Relaxed structures from a DFT study of gaseous iPr-amd; name: the neutral radical of the N,N'-diisopropylacetamidinato ligand

They can include metastable forms and fragments. An ion may have rearranged or come apart. Learned potentials proposed many of the starting structures.

The neutral form of the molecule with SMILES CC([N]C(C)C)=NC(C)C (8 C, 17 H and 2 N atoms, doublet), relaxed in ωB97X-D3(BJ):
27
pbc="F F F"
C 0.453 -1.256 2.017
C -0.144 -0.503 0.844
N 0.47 0.469 0.194
C 1.838 0.823 0.534
C 2.005 2.334 0.377
C 2.773 0.053 -0.408
N -1.37 -0.897 0.474
C -2.008 -0.233 -0.652
C -3.52 -0.252 -0.428
C -1.617 -0.987 -1.93
H 1.405 -1.738 1.745
H -0.255 -2.028 2.344
H 0.653 -0.579 2.863
H 2.087 0.546 1.574
H 3.035 2.638 0.619
H 1.318 2.874 1.046
H 1.78 2.635 -0.658
H 2.541 0.301 -1.455
H 2.663 -1.035 -0.28
H 3.823 0.321 -0.208
H -1.653 0.805 -0.747
H -3.784 0.272 0.503
H -3.886 -1.288 -0.351
H -4.04 0.244 -1.263
H -2.142 -0.557 -2.798
H -0.534 -0.912 -2.105
H -1.89 -2.051 -1.85

The cation of the molecule with SMILES CC([N]C(C)C)=NC(C)C (8 C, 17 H and 2 N atoms, charge +1, singlet), relaxed in ωB97X-D3(BJ):
27
pbc="F F F"
C 0.268 -1.48 1.521
C 0.01 -0.543 0.376
N 0.689 0.372 -0.129
C 2.018 0.762 0.352
C 1.87 2.088 1.099
C 2.944 0.874 -0.856
N -1.333 -0.727 -0.265
C -1.95 0.316 -0.691
C -3.256 0.381 -1.381
C -1.816 -2.11 -0.396
H 0.452 -2.507 1.173
H -0.59 -1.497 2.209
H 1.15 -1.15 2.081
H 2.424 0.004 1.043
H 2.856 2.432 1.447
H 1.214 1.985 1.976
H 1.452 2.86 0.435
H 2.573 1.636 -1.557
H 3.019 -0.085 -1.391
H 3.954 1.163 -0.528
H -1.404 1.251 -0.522
H -3.888 1.113 -0.852
H -3.791 -0.57 -1.469
H -3.083 0.803 -2.386
H -2.67 -2.154 -1.077
H -1.001 -2.722 -0.803
H -2.11 -2.495 0.589

The anion of the molecule with SMILES CC([N]C(C)C)=NC(C)C (8 C, 17 H and 2 N atoms, charge -1, singlet), relaxed in ωB97X-D3(BJ):
27
pbc="F F F"
C 0.6 -1.465 1.76
C -0.08 -0.655 0.651
N 0.564 0.297 -0.017
C 1.976 0.496 0.2
C 2.304 1.982 -0.002
C 2.822 -0.357 -0.763
N -1.345 -1 0.465
C -2.044 -0.271 -0.575
C -2.482 1.122 -0.097
C -3.259 -1.092 -1.022
H 1.49 -2.005 1.395
H -0.125 -2.193 2.15
H 0.931 -0.813 2.588
H 2.304 0.24 1.233
H 3.382 2.194 0.125
H 1.735 2.595 0.717
H 1.998 2.292 -1.016
H 2.55 -0.107 -1.804
H 2.613 -1.429 -0.616
H 3.908 -0.191 -0.63
H -1.379 -0.115 -1.45
H -1.592 1.692 0.209
H -3.162 1.025 0.77
H -3.008 1.685 -0.892
H -3.829 -0.581 -1.821
H -2.937 -2.079 -1.394
H -3.934 -1.265 -0.165

The neutral form of the molecule with SMILES CC([N])=NC(C)C (5 C, 10 H and 2 N atoms, triplet), relaxed in ωB97X-D3(BJ):
17
pbc="F F F"
C 2.643 -0.009 -1.113
C 1.533 0.24 -0.114
N 1.83 0.614 1.097
N 0.265 0.055 -0.531
C -0.812 0.252 0.436
C -2.035 0.778 -0.311
C -1.093 -1.1 1.106
H 2.496 0.638 -1.99
H 3.628 0.194 -0.67
H 2.604 -1.055 -1.45
H -0.519 0.973 1.219
H -2.345 0.062 -1.088
H -2.875 0.929 0.385
H -1.814 1.739 -0.8
H -0.217 -1.446 1.675
H -1.344 -1.859 0.348
H -1.943 -1.005 1.799

The cation of the molecule with SMILES CC([N])=NC(C)C (5 C, 10 H and 2 N atoms, charge +1, doublet), relaxed in ωB97X-D3(BJ):
17
pbc="F F F"
C 2.33 1.428 -0.537
C 1.458 0.419 0.163
N 1.839 -0.323 1.095
N 0.094 0.355 -0.326
C -0.876 -0.418 0.078
C -2.198 -0.293 -0.588
C -0.686 -1.4 1.169
H 1.911 2.439 -0.414
H 3.336 1.405 -0.103
H 2.399 1.187 -1.61
H -0.112 1.004 -1.08
H -2.475 -1.276 -1.005
H -2.956 -0.056 0.178
H -2.222 0.467 -1.381
H 0.13 -2.097 0.912
H -1.611 -1.957 1.361
H -0.358 -0.884 2.088

The anion of the molecule with SMILES CC([N])=NC(C)C (5 C, 10 H and 2 N atoms, charge -1, doublet), relaxed in ωB97X-D3(BJ):
17
pbc="F F F"
C 2.631 0.015 -1.097
C 1.495 0.141 -0.078
N 1.878 0.215 1.169
N 0.267 0.157 -0.6
C -0.798 0.287 0.374
C -2.074 0.731 -0.348
C -1.052 -1.019 1.147
H 2.519 0.793 -1.869
H 3.616 0.113 -0.613
H 2.57 -0.967 -1.595
H -0.546 1.064 1.133
H -2.348 -0.018 -1.113
H -2.925 0.85 0.349
H -1.905 1.688 -0.867
H -0.127 -1.334 1.655
H -1.355 -1.815 0.444
H -1.847 -0.901 1.908

The neutral form of the molecule with SMILES CC=NC(C)=NC(C)C (7 C, 14 H and 2 N atoms, singlet), relaxed in ωB97X-D3(BJ):
23
pbc="F F F"
C 2.984 1.111 0.779
C 1.883 0.644 -0.123
N 1.327 -0.483 0.016
C 0.29 -0.87 -0.874
C 0.777 -1.528 -2.138
N -0.947 -0.764 -0.625
C -1.383 -0.143 0.628
C -1.71 1.329 0.371
C -2.602 -0.905 1.141
H 3.221 0.342 1.526
H 3.887 1.344 0.189
H 2.686 2.041 1.29
H 1.569 1.343 -0.924
H 1.366 -0.815 -2.738
H -0.08 -1.883 -2.724
H 1.439 -2.373 -1.893
H -0.584 -0.197 1.391
H -2.461 1.416 -0.43
H -0.814 1.887 0.056
H -2.111 1.806 1.279
H -2.355 -1.964 1.31
H -3.418 -0.861 0.402
H -2.963 -0.477 2.091

The cation of the molecule with SMILES CC=NC(C)=NC(C)C (7 C, 14 H and 2 N atoms, charge +1, doublet), relaxed in ωB97X-D3(BJ):
23
pbc="F F F"
C 3.404 -0.793 0.456
C 2.282 -0.194 -0.315
N 1.367 0.49 0.233
C 0.276 1.113 -0.266
C 0.318 2.59 -0.505
N -0.787 0.425 -0.511
C -1.432 -0.678 0.16
C -2.466 -0.111 1.149
C -2.024 -1.655 -0.844
H 4.357 -0.398 0.068
H 3.318 -0.581 1.529
H 3.422 -1.882 0.282
H 2.261 -0.352 -1.408
H 1.023 2.795 -1.327
H 0.697 3.083 0.401
H -0.675 2.977 -0.766
H -0.621 -1.152 0.754
H -2.917 -0.949 1.699
H -3.264 0.42 0.61
H -2.001 0.572 1.875
H -2.822 -1.174 -1.429
H -2.458 -2.512 -0.308
H -1.258 -2.032 -1.537

The anion of the molecule with SMILES CC=NC(C)=NC(C)C (7 C, 14 H and 2 N atoms, charge -1, doublet), relaxed in ωB97X-D3(BJ):
23
pbc="F F F"
C 3.187 1.181 0.613
C 2.368 0.301 -0.291
N 1.067 0.108 0.01
C 0.24 -0.589 -0.79
C 0.747 -1.186 -2.091
N -1.037 -0.821 -0.53
C -1.554 -0.262 0.705
C -1.853 1.237 0.56
C -2.82 -1.029 1.101
H 3.038 0.907 1.674
H 4.266 1.099 0.389
H 2.919 2.259 0.534
H 2.802 0.024 -1.266
H 1.128 -0.403 -2.771
H -0.074 -1.725 -2.585
H 1.584 -1.884 -1.907
H -0.807 -0.365 1.519
H -2.591 1.397 -0.246
H -0.925 1.77 0.301
H -2.258 1.667 1.495
H -2.594 -2.1 1.229
H -3.578 -0.942 0.303
H -3.254 -0.645 2.043

The neutral form of the molecule with SMILES CC(C)=NC(C)=NC(C)C (8 C, 16 H and 2 N atoms, singlet), relaxed in ωB97X-D3(BJ):
26
pbc="F F F"
C 2.577 0.879 -1.518
C 1.724 0.229 -0.459
C 2.012 0.641 0.968
N 0.84 -0.61 -0.814
C 0.014 -1.273 0.123
C 0.625 -2.515 0.72
N -1.185 -0.952 0.384
C -1.771 0.227 -0.256
C -3.221 -0.097 -0.613
C -1.685 1.421 0.696
H 3.647 0.719 -1.304
H 2.408 1.968 -1.524
H 2.336 0.469 -2.507
H 1.272 0.244 1.676
H 2.026 1.739 1.049
H 3.014 0.286 1.259
H -0.102 -3.002 1.384
H 0.916 -3.21 -0.083
H 1.538 -2.269 1.286
H -1.225 0.48 -1.184
H -3.704 0.76 -1.111
H -3.269 -0.964 -1.289
H -3.791 -0.344 0.296
H -2.19 2.301 0.267
H -2.167 1.177 1.656
H -0.639 1.695 0.901

The cation of the molecule with SMILES CC(C)=NC(C)=NC(C)C (8 C, 16 H and 2 N atoms, charge +1, doublet), relaxed in ωB97X-D3(BJ):
26
pbc="F F F"
C -2.669 1.427 1.115
C -1.919 0.503 0.205
C -2.492 -0.859 -0.064
N -0.829 0.898 -0.315
C 0.096 0.398 -1.141
C 0.079 0.777 -2.59
N 1.006 -0.404 -0.67
C 1.679 -0.374 0.608
C 1.756 -1.775 1.201
C 3.065 0.265 0.396
H -2.14 2.379 1.249
H -2.817 0.939 2.092
H -3.67 1.615 0.696
H -1.869 -1.451 -0.748
H -3.504 -0.749 -0.486
H -2.604 -1.4 0.889
H 0.056 1.873 -2.67
H -0.838 0.381 -3.054
H 0.959 0.377 -3.109
H 1.086 0.306 1.254
H 2.242 -1.73 2.187
H 0.753 -2.21 1.33
H 2.345 -2.44 0.553
H 3.572 0.324 1.369
H 3.674 -0.351 -0.28
H 2.982 1.282 -0.016

The anion of the molecule with SMILES CC(C)=NC(C)=NC(C)C (8 C, 16 H and 2 N atoms, charge -1, doublet), relaxed in ωB97X-D3(BJ):
26
pbc="F F F"
C 1.794 2.2 -1.361
C 1.65 1.219 -0.223
C 2.121 1.757 1.111
N 0.571 0.39 -0.323
C 0.396 -0.72 0.415
C 1.577 -1.389 1.114
N -0.741 -1.367 0.544
C -1.9 -0.767 -0.091
C -1.939 -1.095 -1.59
C -3.166 -1.273 0.608
H 2.815 2.62 -1.424
H 1.095 3.064 -1.252
H 1.554 1.714 -2.321
H 2.193 0.986 1.891
H 1.412 2.531 1.496
H 3.109 2.245 1.027
H 1.413 -2.476 1.124
H 2.524 -1.148 0.604
H 1.662 -1.059 2.164
H -1.864 0.338 -0.002
H -2.821 -0.646 -2.084
H -1.029 -0.706 -2.069
H -1.979 -2.19 -1.735
H -4.081 -0.845 0.16
H -3.222 -2.374 0.537
H -3.143 -1.011 1.679

The neutral form of the molecule with SMILES C[C]=NC(C)C (5 C, 10 H and 1 N atoms, doublet), relaxed in ωB97X-D3(BJ):
16
pbc="F F F"
C 2.68 1.294 -0.225
C 1.536 0.352 -0.401
N 0.406 0.38 0.083
C -0.653 -0.611 -0.15
C -1.845 0.09 -0.796
C -1.018 -1.254 1.186
H 2.978 1.708 -1.201
H 3.55 0.752 0.178
H 2.416 2.12 0.458
H -0.275 -1.39 -0.836
H -2.662 -0.626 -0.977
H -1.559 0.542 -1.758
H -2.221 0.89 -0.138
H -1.816 -2.001 1.049
H -0.145 -1.756 1.63
H -1.372 -0.489 1.895

The cation of the molecule with SMILES C[C]=NC(C)C (5 C, 10 H and 1 N atoms, charge +1, singlet), relaxed in ωB97X-D3(BJ):
16
pbc="F F F"
C 2.801 0.217 -1.18
C 1.444 -0.018 -0.712
N 0.381 -0.206 -0.348
C -0.986 -0.429 0.136
C -1.834 0.78 -0.247
C -0.926 -0.714 1.633
H 3.338 -0.742 -1.223
H 3.308 0.9 -0.482
H 2.761 0.668 -2.183
H -1.315 -1.323 -0.416
H -2.87 0.585 0.062
H -1.827 0.954 -1.333
H -1.484 1.686 0.271
H -1.944 -0.94 1.981
H -0.287 -1.581 1.856
H -0.559 0.163 2.186

The anion of the molecule with SMILES C[C]=NC(C)C (5 C, 10 H and 1 N atoms, charge -1, singlet), relaxed in ωB97X-D3(BJ):
16
pbc="F F F"
C 2.055 -2.011 0.377
C 1.301 -0.731 0.748
N 0.344 -0.484 -0.08
C -0.452 0.715 0.167
C -1.91 0.32 0.418
C -0.337 1.662 -1.03
H 2.021 -2.725 1.222
H 3.126 -1.783 0.217
H 1.65 -2.509 -0.534
H -0.067 1.236 1.069
H -1.974 -0.333 1.304
H -2.554 1.204 0.583
H -2.303 -0.246 -0.446
H -0.948 2.574 -0.894
H 0.715 1.961 -1.171
H -0.667 1.15 -1.951
